Relaxed surfaces of AgInSe2 (I-42d)

Miller indices refer to the conventional cell with roughly a = 6.1 Å, c = 11.8 Å. A slab's termination, or an adsorbate's site, needn't be the most stable one. Unless it was free, the lattice is the bulk crystal's, which may come from another functional.

A (102) slab (8 Ag, 8 In and 16 Se atoms), relaxed in RPBE with the first 16 atoms held:
32
Lattice="6.2952 0 0 0 17.5511 0 0 0 21.046" pbc="T T F"
Ag 3.148 2.13 9.427
Se 1.526 4.324 9.427
Ag 3.148 6.518 9.427
Se 1.574 8.746 9.393
In 3.148 10.905 9.427
Se 1.622 13.099 9.427
In 3.148 15.293 9.427
Se 1.574 17.453 9.46
Se 4.77 2.066 11.619
In 0 4.26 11.619
Ag 0 8.648 11.619
Se 4.673 10.841 11.619
Ag 0 13.035 11.619
Se 4.721 15.264 11.586
In 0 17.423 11.619
Se 4.721 6.419 11.653
Se 4.507 2.158 7.026
Se 4.647 6.49 7.073
Se 4.369 15.325 7.124
Se 4.63 10.892 7.22
In 5.752 4.177 7.805
In 5.806 8.684 7.805
Ag 5.848 13.342 7.783
Ag 5.727 17.469 7.783
In 2.658 6.481 13.241
In 2.604 10.989 13.241
Ag 2.701 1.823 13.263
Ag 2.579 15.248 13.263
Se 1.483 4.273 13.826
Se 1.221 17.392 13.922
Se 1.5 8.675 13.973
Se 1.36 13.007 14.02

A (102) slab with H added as an adsorbate (8 Ag, 1 H, 8 In and 16 Se atoms, net moment 0.3 μB), relaxed in RPBE with the first 16 atoms held:
33
Lattice="6.2952 0 0 0 17.5511 0 0 0 21.046" pbc="T T F"
Se 4.507 2.158 5.776
Se 4.647 6.49 5.823
Se 4.369 15.325 5.874
Se 4.63 10.892 5.97
Ag 5.848 13.342 6.533
Ag 5.727 17.469 6.533
In 5.752 4.177 6.555
In 5.806 8.684 6.555
Se 1.574 8.746 8.143
Ag 3.148 2.13 8.177
Se 1.526 4.324 8.177
Ag 3.148 6.518 8.177
In 3.148 10.905 8.177
Se 1.622 13.099 8.177
In 3.148 15.293 8.177
Se 1.574 17.453 8.21
Se 4.77 6.465 10.32
In 6.272 17.425 10.317
Se 4.791 2.101 10.413
Se 4.613 10.853 10.399
Se 4.769 15.214 10.378
In 0.059 4.29 10.453
Ag 0.104 8.671 10.546
Ag 0.432 13.138 10.594
Ag 2.76 2.278 12.098
In 2.578 10.856 12.05
Ag 2.883 14.672 12.079
In 3.092 6.475 12.44
Se 1.697 17.36 12.424
Se 1.398 4.392 12.732
Se 1.505 8.624 12.837
Se 1.37 12.862 13.06
H 0.646 17.549 13.458

A (102) slab with H added as an adsorbate (8 Ag, 1 H, 8 In and 16 Se atoms, net moment 0.8 μB), relaxed in RPBE with the first 16 atoms held:
33
Lattice="6.2952 0 0 0 17.5511 0 0 0 21.046" pbc="T T F"
Se 4.507 2.158 5.776
Se 4.647 6.49 5.823
Se 4.369 15.325 5.874
Se 4.63 10.892 5.97
Ag 5.848 13.342 6.533
Ag 5.727 17.469 6.533
In 5.752 4.177 6.555
In 5.806 8.684 6.555
Se 1.574 8.746 8.143
Ag 3.148 2.13 8.177
Se 1.526 4.324 8.177
Ag 3.148 6.518 8.177
In 3.148 10.905 8.177
Se 1.622 13.099 8.177
In 3.148 15.293 8.177
Se 1.574 17.453 8.21
Se 4.738 6.4 10.335
Se 4.812 2.084 10.402
Se 4.645 10.801 10.364
Se 4.733 15.249 10.371
In 0.076 4.274 10.484
In 0.087 17.427 10.45
Ag 0.079 8.569 10.572
Ag 0.249 13.13 10.582
In 2.615 10.741 12.048
Ag 2.728 14.888 12.03
Ag 2.709 1.903 12.076
Se 1.58 4.259 12.623
In 3.272 6.343 12.597
Se 1.526 17.233 12.616
Se 1.593 8.476 12.76
Se 1.429 12.816 12.94
H 4.289 6.285 14.011

A (102) slab with H added as an adsorbate (8 Ag, 1 H, 8 In and 16 Se atoms, net moment 1 μB), relaxed in RPBE with the first 16 atoms held:
33
Lattice="6.2952 0 0 0 17.5511 0 0 0 21.046" pbc="T T F"
Se 4.507 2.158 5.776
Se 4.647 6.49 5.823
Se 4.369 15.325 5.874
Se 4.63 10.892 5.97
Ag 5.848 13.342 6.533
Ag 5.727 17.469 6.533
In 5.752 4.177 6.555
In 5.806 8.684 6.555
Se 1.574 8.746 8.143
Ag 3.148 2.13 8.177
Se 1.526 4.324 8.177
Ag 3.148 6.518 8.177
In 3.148 10.905 8.177
Se 1.622 13.099 8.177
In 3.148 15.293 8.177
Se 1.574 17.453 8.21
Se 5.011 2.094 10.193
Se 4.75 6.512 10.313
Se 4.647 10.861 10.365
Se 4.712 15.178 10.374
In 0.139 4.479 10.478
In 0.199 17.163 10.492
Ag 0.116 8.687 10.58
Ag 0.387 13.176 10.607
H 4.277 2.106 11.488
In 2.637 10.923 12.057
Ag 2.725 15.117 12.13
In 3.27 6.556 12.653
Ag 1.71 2.047 12.793
Se 1.34 4.541 12.785
Se 1.561 8.682 12.821
Se 1.166 17.163 12.878
Se 1.473 12.954 13.001

A (102) slab (8 Ag, 8 In and 16 Se atoms), relaxed in RPBE with the first 16 atoms held:
32
Lattice="6.2952 0 0 0 17.5511 0 0 0 21.046" pbc="T T F"
Se 4.507 2.158 5.776
Se 4.647 6.49 5.823
Se 4.369 15.325 5.874
Se 4.63 10.892 5.97
Ag 5.848 13.342 6.533
Ag 5.727 17.469 6.533
In 5.752 4.177 6.555
In 5.806 8.684 6.555
Se 1.574 8.746 8.143
Ag 3.148 2.13 8.177
Se 1.526 4.324 8.177
Ag 3.148 6.518 8.177
In 3.148 10.905 8.177
Se 1.622 13.099 8.177
In 3.148 15.293 8.177
Se 1.574 17.453 8.21
Se 4.871 6.457 10.29
Se 4.683 10.866 10.348
Se 4.773 2.03 10.37
In 0.042 4.111 10.435
Se 4.684 15.238 10.409
In 0.097 17.334 10.467
Ag 0.119 8.757 10.576
Ag 0.381 13.351 10.604
In 2.806 6.474 11.846
In 2.691 10.933 12.022
Ag 2.754 1.819 12.067
Ag 2.578 15.194 12.14
Se 1.572 4.329 12.58
Se 1.653 8.602 12.796
Se 1.27 17.393 12.77
Se 1.467 12.901 12.981
